Relaxed point defects in Cs2Ge2O3 (I213)

Each is one defect in a periodic cell, named by the atoms that it adds and removes. Nearby atoms may have rearranged, and its site needn't be the most stable one. Unless it was free, the lattice is the bulk crystal's, which may come from another functional.

One O vacancy (Cs16Ge16O23, charge +2), relaxed in r2SCAN:
55
Lattice="-8.6146 -8.6146 0 -8.6146 0 -8.6146 0 -8.6146 -8.6146" pbc="T T T"
Ge -16.885 -16.887 -16.88
Cs -11.044 -10.691 -15.244
Cs -14.833 -14.797 -14.908
O -8.661 -10.698 -13.252
Ge -8.276 -8.956 -13.271
Ge -8.92 -12.653 -13.226
O -10.753 -12.671 -12.914
O -6.532 -8.839 -12.887
O -12.909 -10.774 -12.672
Ge -12.626 -12.63 -12.623
Ge -13.201 -8.915 -12.618
Ge -4.574 -8.916 -12.621
Cs -10.646 -15.208 -10.958
Cs -10.602 -6.599 -10.925
Cs -6.599 -6.271 -10.875
O -12.665 -12.923 -10.765
O -4.57 -8.615 -10.792
Cs -15.212 -10.963 -10.66
O -13.17 -8.636 -10.738
Cs -6.581 -10.949 -10.569
Cs -10.646 -10.642 -10.573
Ge -12.63 -13.222 -8.908
Ge -13.188 -8.314 -8.913
Ge -4.594 -8.325 -8.915
O -12.944 -6.468 -8.868
O -4.291 -6.466 -8.871
Ge -12.627 -4.595 -8.909
O -15.145 -8.399 -8.666
O -10.757 -13.179 -8.613
O -6.448 -8.37 -8.614
O -10.77 -4.568 -8.614
O -8.605 -6.45 -8.368
O -8.659 -15.146 -8.3
Ge -8.923 -13.19 -8.307
Ge -8.312 -8.314 -8.319
Ge -8.906 -4.597 -8.326
Cs -6.322 -10.883 -6.615
Cs -10.895 -10.592 -6.599
Cs -6.226 -2.438 -6.631
O -8.846 -12.962 -6.464
O -8.369 -8.606 -6.455
O -8.854 -4.287 -6.451
Cs -10.895 -6.634 -6.321
Cs -2.429 -6.544 -6.3
Cs -6.319 -6.35 -6.311
Ge -8.907 -12.634 -4.593
O -8.605 -10.78 -4.565
Ge -8.308 -8.915 -4.594
O -6.44 -8.861 -4.306
O -2.158 -4.044 -4.317
O -4.334 -2.147 -4.069
Ge -4.014 -4.019 -4.015
Cs -6.578 -6.281 -2.366
O -4.039 -4.301 -2.154
Cs -1.988 -2.016 -2.004

One O vacancy (Cs16Ge16O23, charge +1, atomic moments summing to 0.5 μB), loosely relaxed in r2SCAN:
55
Lattice="-8.6146 -8.6146 0 -8.6146 0 -8.6146 0 -8.6146 -8.6146" pbc="T T T"
Ge -16.893 -16.929 -16.817
Cs -11.002 -10.665 -15.239
Cs -14.86 -14.844 -14.913
Ge -8.276 -8.915 -13.329
Ge -8.907 -12.621 -13.233
O -8.637 -10.712 -13.234
O -10.754 -12.67 -12.925
O -6.485 -8.84 -12.931
O -12.917 -10.771 -12.678
Ge -12.624 -12.63 -12.623
Ge -13.21 -8.91 -12.617
Ge -4.578 -8.911 -12.635
Cs -10.625 -15.22 -10.928
Cs -10.616 -6.61 -10.927
Cs -6.605 -6.29 -10.901
O -12.658 -12.916 -10.762
O -4.571 -8.616 -10.788
O -13.18 -8.631 -10.744
Cs -15.222 -10.941 -10.637
Cs -6.611 -10.923 -10.614
Cs -10.624 -10.627 -10.606
Ge -12.62 -13.22 -8.905
Ge -13.195 -8.32 -8.9
Ge -4.598 -8.327 -8.917
O -12.94 -6.463 -8.859
O -4.298 -6.465 -8.867
Ge -12.638 -4.592 -8.911
O -10.75 -13.179 -8.608
O -15.103 -8.395 -8.61
O -6.455 -8.371 -8.613
O -10.775 -4.56 -8.616
O -8.613 -6.457 -8.375
O -8.641 -15.133 -8.315
Ge -8.903 -13.224 -8.302
Ge -8.321 -8.322 -8.323
Ge -8.908 -4.598 -8.335
Cs -6.316 -10.904 -6.616
Cs -10.899 -10.612 -6.611
Cs -6.252 -2.387 -6.625
O -8.847 -12.953 -6.452
O -8.373 -8.608 -6.457
O -8.855 -4.295 -6.465
Cs -10.902 -6.619 -6.312
Cs -2.387 -6.572 -6.301
Cs -6.314 -6.327 -6.306
Ge -8.907 -12.635 -4.586
O -8.61 -10.775 -4.558
Ge -8.319 -8.91 -4.595
O -6.453 -8.858 -4.305
O -2.159 -4.055 -4.311
O -4.329 -2.154 -4.076
Ge -4.022 -4.023 -4.02
Cs -6.611 -6.309 -2.317
O -4.06 -4.305 -2.158
Cs -2.001 -2.009 -2.004

One Cs vacancy (Cs15Ge16O24, charge -1), loosely relaxed in r2SCAN:
55
Lattice="-8.6146 -8.6146 0 -8.6146 0 -8.6146 0 -8.6146 -8.6146" pbc="T T T"
Ge -16.909 -16.909 -16.92
Cs -10.907 -10.623 -15.226
O -8.372 -8.672 -15.082
Ge -8.906 -12.621 -13.21
O -8.645 -10.758 -13.153
Ge -8.301 -8.881 -13.225
O -10.77 -12.694 -12.92
O -6.465 -8.946 -12.857
O -12.91 -10.767 -12.702
Ge -12.641 -12.64 -12.637
Ge -13.202 -8.904 -12.625
Ge -4.605 -8.905 -12.645
Cs -6.576 -6.319 -11.063
Cs -10.613 -15.221 -10.917
Cs -10.605 -6.597 -10.93
O -12.682 -12.899 -10.763
O -13.133 -8.655 -10.762
O -4.523 -8.623 -10.768
Cs -15.22 -10.914 -10.619
Cs -6.595 -10.924 -10.616
Cs -10.615 -10.619 -10.624
O -12.853 -6.462 -8.958
Ge -12.62 -13.203 -8.902
Ge -13.212 -8.301 -8.889
Ge -4.6 -8.321 -8.909
O -4.308 -6.455 -8.868
Ge -12.636 -4.604 -8.912
O -15.07 -8.382 -8.682
O -10.756 -13.144 -8.644
O -6.466 -8.377 -8.638
O -10.757 -4.525 -8.626
O -8.662 -15.068 -8.386
O -8.624 -6.469 -8.384
Ge -8.879 -13.212 -8.304
Ge -8.327 -8.33 -8.331
Ge -8.898 -4.604 -8.322
Cs -6.318 -11.059 -6.582
Cs -10.925 -10.607 -6.608
Cs -6.304 -2.278 -6.615
O -8.94 -12.855 -6.465
O -8.363 -8.625 -6.47
O -8.857 -4.325 -6.455
Cs -11.056 -6.574 -6.33
Cs -2.268 -6.61 -6.314
Cs -6.308 -6.314 -6.323
Ge -8.904 -12.638 -4.607
Ge -8.32 -8.898 -4.605
O -8.622 -10.758 -4.53
O -6.454 -8.856 -4.307
O -2.155 -4.081 -4.298
O -4.28 -2.154 -4.089
Ge -4.014 -4.014 -4.02
Cs -6.602 -6.308 -2.275
O -4.072 -4.279 -2.16
Cs -2.008 -2.012 -2.016

One Ge vacancy (Cs16Ge15O24, charge -2), loosely relaxed in r2SCAN:
55
Lattice="-8.6146 -8.6146 0 -8.6146 0 -8.6146 0 -8.6146 -8.6146" pbc="T T T"
Cs -15.294 -15.297 -15.296
Cs -10.831 -10.609 -15.159
O -8.683 -8.733 -14.627
Ge -8.925 -12.801 -13.157
O -10.818 -12.778 -12.94
O -8.54 -11.008 -12.921
Ge -8.385 -9.06 -12.908
O -12.933 -10.816 -12.776
Ge -13.154 -8.923 -12.804
O -6.444 -8.904 -12.824
Ge -12.688 -12.686 -12.686
Ge -4.607 -8.909 -12.597
O -12.923 -8.535 -11.012
Cs -10.561 -6.558 -10.979
Cs -6.598 -6.337 -10.993
Cs -10.611 -15.156 -10.835
O -12.767 -12.932 -10.816
O -4.486 -8.65 -10.716
Cs -6.567 -10.981 -10.571
Cs -15.15 -10.829 -10.608
Cs -10.642 -10.647 -10.649
Ge -12.88 -8.381 -9.063
Ge -12.804 -13.163 -8.925
Ge -4.584 -8.314 -8.869
O -4.311 -6.451 -8.855
O -12.826 -6.439 -8.908
Ge -12.598 -4.603 -8.903
O -8.729 -14.605 -8.693
O -14.592 -8.698 -8.716
O -6.447 -8.379 -8.596
O -10.716 -4.482 -8.64
O -11.016 -12.921 -8.526
Ge -9.064 -12.89 -8.383
O -8.586 -6.442 -8.381
Ge -8.321 -8.316 -8.321
Ge -8.867 -4.58 -8.307
Cs -6.339 -10.991 -6.602
Cs -10.984 -10.561 -6.561
Cs -6.498 -2.108 -6.637
Cs -2.102 -6.646 -6.5
O -8.908 -12.826 -6.443
O -8.378 -8.592 -6.448
O -8.852 -4.32 -6.443
Cs -10.989 -6.6 -6.34
Cs -6.275 -6.278 -6.279
Ge -8.901 -12.596 -4.606
Ge -8.306 -8.865 -4.585
O -8.644 -10.713 -4.486
O -6.442 -8.852 -4.319
O -2.144 -4.046 -4.255
O -4.266 -2.153 -4.053
Ge -4.011 -4.018 -4.01
Cs -6.648 -6.504 -2.105
O -4.043 -4.254 -2.144
Cs -1.981 -1.98 -1.986

One Ge vacancy (Cs16Ge15O24, charge -1, atomic moments summing to 0.7 μB), loosely relaxed in r2SCAN:
55
Lattice="-8.6146 -8.6146 0 -8.6146 0 -8.6146 0 -8.6146 -8.6146" pbc="T T T"
Cs -15.287 -15.299 -15.295
Cs -10.834 -10.608 -15.169
O -8.697 -8.721 -14.593
Ge -8.933 -12.809 -13.167
O -10.821 -12.768 -12.95
O -8.519 -11.023 -12.907
Ge -8.369 -9.09 -12.892
O -12.943 -10.816 -12.777
Ge -13.162 -8.93 -12.811
O -6.449 -8.901 -12.814
Ge -12.687 -12.685 -12.687
Ge -4.613 -8.915 -12.582
O -12.9 -8.521 -11.026
Cs -10.549 -6.559 -10.996
Cs -6.601 -6.335 -11.001
Cs -10.605 -15.168 -10.852
O -12.763 -12.942 -10.814
Cs -10.651 -10.641 -10.66
O -4.478 -8.655 -10.706
Cs -6.559 -11.003 -10.553
Cs -15.158 -10.834 -10.602
Ge -12.887 -8.364 -9.09
Ge -12.812 -13.169 -8.936
Ge -4.591 -8.309 -8.864
O -12.819 -6.445 -8.902
Ge -12.579 -4.609 -8.91
O -4.31 -6.445 -8.849
O -8.717 -14.574 -8.713
O -14.586 -8.698 -8.725
O -6.451 -8.392 -8.596
O -10.702 -4.482 -8.649
O -11.029 -12.887 -8.504
O -8.593 -6.464 -8.396
Ge -9.112 -12.892 -8.349
Ge -8.316 -8.327 -8.318
Ge -8.858 -4.601 -8.309
Cs -6.496 -2.113 -6.652
Cs -6.322 -10.993 -6.6
Cs -11.005 -10.532 -6.548
O -8.386 -8.592 -6.451
Cs -2.107 -6.661 -6.484
O -8.89 -12.81 -6.45
O -8.846 -4.325 -6.449
Cs -10.992 -6.597 -6.336
Cs -6.279 -6.277 -6.279
Ge -8.913 -12.576 -4.607
Ge -8.304 -8.862 -4.592
O -8.646 -10.708 -4.475
O -6.445 -8.847 -4.315
O -2.142 -4.042 -4.268
Ge -4.009 -4.012 -4.007
O -4.274 -2.15 -4.046
Cs -6.642 -6.496 -2.119
O -4.041 -4.26 -2.145
Cs -1.984 -1.981 -1.977

One interstitial O atom (Cs16Ge16O25, charge -2), loosely relaxed in r2SCAN:
57
Lattice="-8.6146 -8.6146 0 -8.6146 0 -8.6146 0 -8.6146 -8.6146" pbc="T T T"
Ge -16.952 -16.919 -16.964
Cs -10.739 -10.631 -15.065
O -8.36 -8.518 -15.103
Cs -14.867 -14.869 -15.039
Ge -8.358 -8.348 -13.216
O -8.613 -6.468 -13.164
O -10.951 -12.886 -13.047
O -8.515 -11.357 -12.934
O -6.444 -8.578 -12.947
O -12.922 -10.767 -12.745
Ge -4.584 -8.85 -12.673
Ge -12.747 -12.661 -12.643
Ge -13.114 -8.877 -12.648
Cs -10.64 -15.254 -10.954
Cs -10.666 -6.709 -10.904
Cs -6.578 -6.212 -10.892
O -12.695 -12.867 -10.755
Cs -15.325 -10.852 -10.767
Cs -10.512 -10.69 -10.783
O -13.15 -8.667 -10.762
O -4.508 -8.612 -10.807
Cs -6.673 -10.847 -10.734
Ge -12.654 -4.586 -8.953
Ge -12.626 -13.185 -8.911
Ge -13.23 -8.341 -8.92
Ge -4.587 -8.325 -8.944
O -12.958 -6.458 -8.898
O -4.285 -6.452 -8.883
O -10.755 -13.14 -8.665
O -15.101 -8.392 -8.684
O -6.441 -8.361 -8.675
O -10.802 -4.551 -8.681
O -8.632 -6.464 -8.558
O -8.609 -15.066 -8.518
Ge -8.315 -8.319 -8.398
Ge -8.928 -4.604 -8.408
Ge -8.899 -13.217 -8.344
O -8.36 -8.49 -6.552
O -8.883 -4.409 -6.567
O -8.865 -13.01 -6.481
Cs -6.485 -10.896 -6.467
Cs -10.751 -10.653 -6.476
Cs -6.496 -2.276 -6.455
Cs -10.922 -6.676 -6.414
Cs -2.364 -6.66 -6.42
Cs -6.325 -6.258 -6.405
Ge -8.26 -8.564 -4.605
Ge -0.259 -4.555 -4.597
Ge -8.994 -4.422 -4.617
O -8.686 -10.271 -4.383
O -6.302 -8.655 -4.417
O -2.173 -4.329 -4.337
Ge -4.036 -4.058 -4.067
O -4.31 -2.146 -4.138
Cs -6.603 -6.276 -2.355
O -4.11 -4.299 -2.201
Cs -1.934 -2.068 -2.132

One interstitial Cs atom (Cs17Ge16O24, charge +1), relaxed in r2SCAN:
57
Lattice="-8.6146 -8.6146 0 -8.6146 0 -8.6146 0 -8.6146 -8.6146" pbc="T T T"
Ge -16.973 -16.911 -16.807
Cs -10.928 -10.691 -15.272
Cs -14.42 -14.836 -15.165
O -8.372 -8.974 -15.044
Cs -8.611 -6.469 -13.495
O -8.109 -11.286 -13.158
Ge -8.341 -9.46 -13.175
O -10.739 -12.584 -12.979
O -6.579 -8.887 -12.824
Ge -12.599 -12.619 -12.674
O -12.93 -10.771 -12.712
Ge -13.245 -8.921 -12.673
Ge -4.691 -8.922 -12.698
Cs -10.598 -15.239 -10.968
O -4.528 -8.577 -10.852
O -12.595 -12.907 -10.808
O -13.245 -8.633 -10.806
Cs -10.757 -6.759 -10.826
Cs -6.469 -6.16 -10.816
Cs -6.533 -10.996 -10.564
Cs -15.261 -10.856 -10.612
Cs -10.587 -10.679 -10.61
Ge -12.58 -13.183 -8.961
Ge -13.264 -8.352 -8.959
Ge -4.605 -8.328 -9.003
Ge -12.622 -4.589 -9.005
O -12.91 -6.478 -8.948
O -4.316 -6.44 -8.946
O -6.449 -8.344 -8.709
O -10.78 -4.573 -8.709
O -10.724 -13.228 -8.603
O -15.121 -8.301 -8.606
O -8.618 -6.461 -8.564
Ge -8.313 -8.322 -8.443
Ge -8.916 -4.599 -8.444
Ge -8.87 -13.246 -8.196
O -8.622 -15.08 -7.753
Cs -6.304 -10.843 -6.656
Cs -11.019 -10.553 -6.728
Cs -6.207 -2.367 -6.728
O -8.327 -8.532 -6.583
O -8.904 -4.388 -6.585
Cs -2.82 -6.679 -6.543
O -8.851 -12.571 -6.432
Cs -10.828 -6.687 -6.412
Cs -6.406 -6.234 -6.411
Ge -8.314 -8.586 -4.694
Ge -8.92 -4.34 -4.696
Ge -8.891 -12.089 -4.563
O -9.112 -10.261 -4.547
O -6.492 -8.942 -4.361
O -2.045 -4.039 -4.227
Ge -3.932 -3.996 -4.086
O -4.306 -2.151 -4.094
Cs -6.629 -6.296 -2.359
O -4.083 -4.343 -2.239
Cs -2.079 -1.926 -1.953

One interstitial Ge atom (Cs16Ge17O24, charge +2), loosely relaxed in r2SCAN:
57
Lattice="-8.6146 -8.6146 0 -8.6146 0 -8.6146 0 -8.6146 -8.6146" pbc="T T T"
Ge -9.537 -8.19 -15.673
Cs -11.175 -10.94 -15.201
Cs -14.827 -14.887 -14.895
Ge -8.918 -12.632 -13.182
O -8.739 -10.678 -13.235
Ge -8.366 -8.954 -12.931
O -10.744 -12.718 -12.828
O -6.58 -8.843 -12.755
O -12.934 -10.812 -12.66
Ge -13.2 -8.942 -12.658
Ge -12.625 -12.664 -12.603
Ge -4.629 -8.76 -12.526
Cs -10.628 -15.208 -10.971
Cs -10.571 -6.528 -10.92
O -12.691 -12.933 -10.752
O -13.21 -8.616 -10.803
Cs -6.641 -6.233 -10.835
Cs -15.191 -11.031 -10.69
O -4.547 -8.513 -10.688
Cs -10.675 -10.634 -10.547
Cs -6.559 -10.893 -10.426
Ge -13.029 -8.269 -8.98
O -12.909 -6.4 -9
Ge -12.618 -13.133 -8.908
Ge -4.544 -8.187 -8.831
O -4.463 -6.319 -8.776
Ge -12.586 -4.57 -8.842
O -10.72 -13.251 -8.652
O -10.717 -4.567 -8.626
O -6.365 -8.402 -8.479
O -14.835 -8.353 -8.424
O -8.62 -6.495 -8.362
Ge -8.263 -8.339 -8.33
Ge -8.879 -4.615 -8.288
Ge -8.939 -13.351 -8.202
O -8.688 -0.822 -8.063
O -8.739 -15.43 -8.019
Cs -6.339 -10.939 -6.581
Cs -10.914 -10.538 -6.571
Cs -6.346 -2.278 -6.643
O -8.42 -8.661 -6.495
O -8.999 -12.987 -6.399
O -8.894 -4.346 -6.398
Cs -10.902 -6.648 -6.318
Cs -6.496 -6.291 -6.298
Cs -2.967 -6.001 -6.052
Ge -8.303 -8.903 -4.608
Ge -8.932 -12.597 -4.525
O -8.56 -10.772 -4.548
O -6.439 -8.846 -4.362
O -2.162 -3.903 -4.173
O -4.228 -1.936 -4.006
Ge -4.012 -3.778 -3.878
Cs -6.31 -6.09 -2.617
O -4.054 -4.064 -2.037
Cs -1.901 -1.897 -1.865
Ge -7.825 -8.218 -0.63

One interstitial Ge atom (Cs16Ge17O24, charge +1, atomic moments summing to 0.5 μB), loosely relaxed in r2SCAN:
57
Lattice="-8.6146 -8.6146 0 -8.6146 0 -8.6146 0 -8.6146 -8.6146" pbc="T T T"
Ge -9.339 -8.269 -15.384
Cs -11.207 -10.884 -15.223
Cs -14.802 -14.926 -14.868
Ge -8.915 -12.578 -13.197
O -8.72 -10.675 -13.242
Ge -8.313 -8.917 -12.861
O -6.468 -8.86 -12.88
O -10.756 -12.697 -12.841
O -12.968 -10.809 -12.659
Ge -13.2 -8.933 -12.679
Ge -12.633 -12.659 -12.597
Ge -4.585 -8.771 -12.549
Cs -10.653 -15.22 -10.985
Cs -10.577 -6.536 -10.942
Cs -6.636 -6.27 -10.862
O -13.168 -8.6 -10.824
O -12.684 -12.915 -10.735
Cs -15.191 -10.983 -10.65
O -4.574 -8.552 -10.692
Cs -10.639 -10.617 -10.573
Cs -6.581 -10.875 -10.496
Ge -13.04 -8.266 -8.99
O -12.887 -6.4 -9.002
Ge -12.603 -13.173 -8.892
Ge -12.603 -4.562 -8.856
Ge -4.609 -8.254 -8.827
O -4.442 -6.367 -8.803
O -10.696 -13.3 -8.657
O -6.474 -8.369 -8.564
O -10.731 -4.537 -8.646
O -14.853 -8.323 -8.495
O -8.662 -6.485 -8.37
Ge -8.348 -8.346 -8.329
Ge -8.887 -4.6 -8.308
Ge -8.911 -13.424 -8.186
O -8.686 -0.801 -8.019
O -8.699 -15.442 -7.873
Cs -6.382 -10.924 -6.599
Cs -10.923 -10.551 -6.572
Cs -6.358 -2.228 -6.632
O -8.424 -8.623 -6.464
O -8.984 -12.934 -6.41
O -8.91 -4.335 -6.423
Cs -10.912 -6.628 -6.307
Cs -6.479 -6.275 -6.324
Cs -2.919 -6.09 -6.108
Ge -8.32 -8.887 -4.587
Ge -8.916 -12.599 -4.529
O -8.568 -10.764 -4.54
O -6.448 -8.834 -4.35
O -2.145 -3.935 -4.176
O -4.207 -1.968 -4.027
Ge -4.008 -3.809 -3.903
Cs -6.336 -6.123 -2.59
O -4.078 -4.057 -2.046
Cs -1.921 -1.882 -1.858
Ge -7.929 -8.163 -0.571

O in place of one Cs atom (Cs15Ge16O25, charge -1), loosely relaxed in r2SCAN:
56
Lattice="-8.6146 -8.6146 0 -8.6146 0 -8.6146 0 -8.6146 -8.6146" pbc="T T T"
Ge -16.955 -16.955 -16.957
Cs -10.94 -10.648 -15.295
O -8.416 -8.726 -15.121
O -13.457 -13.475 -13.484
Ge -8.322 -8.896 -13.259
Ge -8.86 -12.625 -13.225
O -8.713 -10.764 -13.163
O -6.486 -9.015 -12.93
O -10.715 -12.759 -12.77
O -12.778 -10.726 -12.769
Ge -4.627 -8.969 -12.7
Ge -13.213 -8.868 -12.615
Ge -12.475 -12.482 -12.481
Cs -6.485 -6.288 -11.327
Cs -10.644 -15.29 -10.951
Cs -10.587 -6.615 -10.939
O -13.148 -8.74 -10.753
O -4.545 -8.673 -10.819
O -12.762 -12.776 -10.724
Cs -15.284 -10.947 -10.652
Cs -6.608 -10.929 -10.604
Cs -10.545 -10.55 -10.552
Ge -4.657 -8.32 -8.97
O -12.921 -6.489 -9.035
O -4.314 -6.449 -8.967
Ge -12.69 -4.631 -8.971
Ge -12.623 -13.219 -8.866
Ge -13.254 -8.324 -8.891
O -10.761 -13.153 -8.725
O -15.118 -8.415 -8.731
O -6.511 -8.318 -8.736
O -10.808 -4.548 -8.679
O -8.728 -15.12 -8.425
Ge -8.354 -8.359 -8.356
Ge -8.895 -13.258 -8.324
O -8.727 -6.516 -8.321
Ge -8.958 -4.661 -8.322
Cs -6.333 -2.312 -6.663
Cs -10.922 -10.598 -6.612
O -9.025 -12.93 -6.489
Cs -6.29 -11.323 -6.498
O -8.303 -8.727 -6.512
O -8.968 -4.326 -6.452
Cs -6.352 -6.36 -6.36
Cs -2.308 -6.654 -6.345
Cs -11.317 -6.498 -6.293
Ge -8.312 -8.964 -4.658
Ge -8.966 -12.696 -4.633
O -8.656 -10.816 -4.55
O -6.442 -8.956 -4.314
O -2.213 -4.119 -4.326
Ge -4.072 -4.076 -4.078
O -4.33 -2.218 -4.136
Cs -6.656 -6.335 -2.318
O -4.128 -4.325 -2.218
Cs -2.053 -2.057 -2.061

O in place of one Cs atom (Cs15Ge16O25, charge -3), loosely relaxed in r2SCAN:
56
Lattice="-8.6146 -8.6146 0 -8.6146 0 -8.6146 0 -8.6146 -8.6146" pbc="T T T"
Ge -16.878 -16.951 -16.945
Cs -10.887 -10.673 -15.222
O -8.377 -8.709 -15.114
Ge -8.816 -12.662 -13.231
O -8.577 -10.763 -13.163
Ge -8.332 -8.887 -13.249
O -15.17 -12.752 -13.053
O -10.611 -12.74 -12.912
O -6.512 -8.843 -12.838
Ge -12.741 -12.683 -12.709
O -12.842 -10.785 -12.73
Ge -13.158 -8.933 -12.649
Ge -4.645 -8.875 -12.647
Cs -10.683 -6.455 -11.099
Cs -10.62 -15.22 -10.97
Cs -6.619 -6.307 -11.046
O -12.727 -12.936 -10.799
O -13.113 -8.684 -10.779
O -4.516 -8.579 -10.77
Cs -15.194 -10.946 -10.652
Cs -10.608 -10.674 -10.676
Cs -6.693 -10.839 -10.575
O -12.808 -6.524 -8.967
Ge -12.591 -13.202 -8.933
Ge -13.174 -8.35 -8.899
Ge -4.58 -8.305 -8.92
O -4.268 -6.447 -8.844
Ge -12.676 -4.654 -8.811
O -10.713 -13.137 -8.667
O -10.758 -4.522 -8.662
O -15.028 -8.413 -8.649
O -6.446 -8.334 -8.625
O -8.654 -15.127 -8.474
Ge -8.788 -13.255 -8.381
O -8.661 -6.493 -8.407
Ge -8.896 -4.624 -8.371
Ge -8.316 -8.335 -8.33
Cs -6.221 -10.986 -6.669
O -8.675 -12.879 -6.574
Cs -6.294 -2.259 -6.624
O -8.358 -8.575 -6.47
O -8.784 -4.299 -6.528
Cs -10.908 -10.887 -6.428
Cs -11.01 -6.596 -6.32
Cs -2.165 -6.554 -6.293
Cs -6.281 -6.304 -6.331
Ge -8.343 -12.724 -4.653
O -8.578 -10.76 -4.587
Ge -8.272 -8.934 -4.617
O -2.991 -4.475 -4.535
O -6.396 -8.816 -4.348
O -4.383 -2.094 -4.058
Ge -4.579 -4.02 -3.918
Cs -6.636 -6.375 -2.27
Cs -2.002 -2.271 -2.264
O -4.287 -4.199 -1.986

O in place of one Cs atom (Cs15Ge16O25, charge -2, atomic moments summing to 0.7 μB), loosely relaxed in r2SCAN:
56
Lattice="-8.6146 -8.6146 0 -8.6146 0 -8.6146 0 -8.6146 -8.6146" pbc="T T T"
Ge -16.9 -16.971 -16.955
Cs -10.894 -10.622 -15.297
O -8.38 -8.725 -15.115
Ge -8.388 -8.901 -13.251
Ge -9.007 -12.659 -13.232
O -8.72 -10.79 -13.159
O -14.813 -12.795 -13.064
O -10.88 -12.784 -13.014
O -12.844 -10.719 -12.752
O -6.575 -8.937 -12.817
Ge -12.867 -12.575 -12.672
Ge -13.164 -8.863 -12.631
Ge -4.697 -8.876 -12.647
Cs -10.65 -15.244 -10.981
Cs -10.666 -6.469 -11.047
Cs -6.638 -6.357 -11.006
O -12.785 -12.92 -10.824
O -13.118 -8.679 -10.765
O -4.547 -8.59 -10.767
Cs -15.204 -10.9 -10.582
Cs -6.691 -10.879 -10.602
Cs -10.643 -10.652 -10.646
O -12.837 -6.514 -8.972
Ge -12.577 -13.195 -8.934
Ge -13.19 -8.343 -8.882
Ge -4.584 -8.297 -8.922
O -4.275 -6.427 -8.867
Ge -12.681 -4.648 -8.814
O -10.696 -13.138 -8.658
O -15.049 -8.405 -8.663
O -10.762 -4.531 -8.675
O -6.448 -8.327 -8.609
O -8.668 -15.137 -8.45
Ge -8.766 -13.274 -8.395
O -8.673 -6.503 -8.373
Ge -8.321 -8.346 -8.323
Ge -8.918 -4.635 -8.345
Cs -6.156 -10.865 -6.758
O -8.561 -12.898 -6.563
Cs -6.316 -2.282 -6.604
O -8.347 -8.604 -6.457
O -8.857 -4.321 -6.485
Cs -10.865 -10.861 -6.422
Cs -11.063 -6.643 -6.351
Cs -2.183 -6.536 -6.296
Cs -6.306 -6.293 -6.328
Ge -8.134 -12.757 -4.718
O -8.363 -10.87 -4.619
Ge -8.252 -8.992 -4.619
O -2.808 -4.399 -4.45
O -6.404 -8.777 -4.33
O -4.357 -2.086 -4.066
Ge -4.46 -4.017 -3.927
Cs -6.649 -6.344 -2.271
Cs -1.968 -2.26 -2.275
O -4.275 -4.194 -1.992

O in place of one Ge atom (Cs16Ge15O25, charge +2), loosely relaxed in r2SCAN:
56
Lattice="-8.6146 -8.6146 0 -8.6146 0 -8.6146 0 -8.6146 -8.6146" pbc="T T T"
O -8.587 -8.719 -15.862
Cs -10.796 -10.56 -15.258
Cs -15.184 -15.387 -15.241
O -8.9 -8.339 -14.422
Ge -8.966 -12.765 -13.214
O -8.613 -10.93 -13.066
O -10.844 -12.756 -12.929
Ge -13.247 -9.05 -12.946
O -6.48 -8.964 -12.94
Ge -8.344 -9.097 -12.798
Ge -12.7 -12.713 -12.696
O -13.017 -10.843 -12.626
Ge -4.635 -8.932 -12.61
O -12.767 -8.352 -11.112
Cs -10.366 -6.441 -11.055
Cs -6.63 -6.387 -11.058
Cs -10.616 -15.193 -10.881
O -12.738 -13.013 -10.809
O -4.553 -8.642 -10.753
Cs -10.656 -10.745 -10.669
Cs -6.592 -11.019 -10.554
Cs -15.203 -10.874 -10.526
O -8.18 -13.335 -9.367
Ge -12.932 -8.134 -9.393
Ge -4.335 -4.658 -8.993
Ge -12.532 -4.513 -8.963
Ge -4.698 -8.376 -8.911
O -4.353 -6.491 -8.873
O -12.778 -6.506 -8.816
O -6.564 -8.405 -8.71
O -10.722 -4.49 -8.691
O -11.003 -12.998 -8.4
O -8.696 -6.511 -8.389
O -13.369 -9.382 -8.332
Ge -8.398 -8.364 -8.308
Ge -8.869 -4.641 -8.322
Ge -9.292 -13.056 -8.123
Cs -6.309 -11.016 -6.669
Cs -6.519 -2.291 -6.616
O -8.743 -12.882 -6.487
Cs -11.123 -10.427 -6.515
O -8.907 -4.356 -6.472
O -8.322 -8.617 -6.435
Cs -6.373 -6.298 -6.378
Cs -2.506 -6.72 -6.306
Cs -10.98 -6.583 -6.278
Ge -8.33 -8.878 -4.6
Ge -8.932 -12.546 -4.524
O -8.638 -10.737 -4.544
O -2.149 -4.019 -4.368
O -6.464 -8.872 -4.209
Ge -4.016 -4 -4.043
O -4.282 -2.166 -4.01
Cs -6.592 -6.229 -2.545
O -4.007 -4.339 -2.18
Cs -1.998 -1.894 -1.969
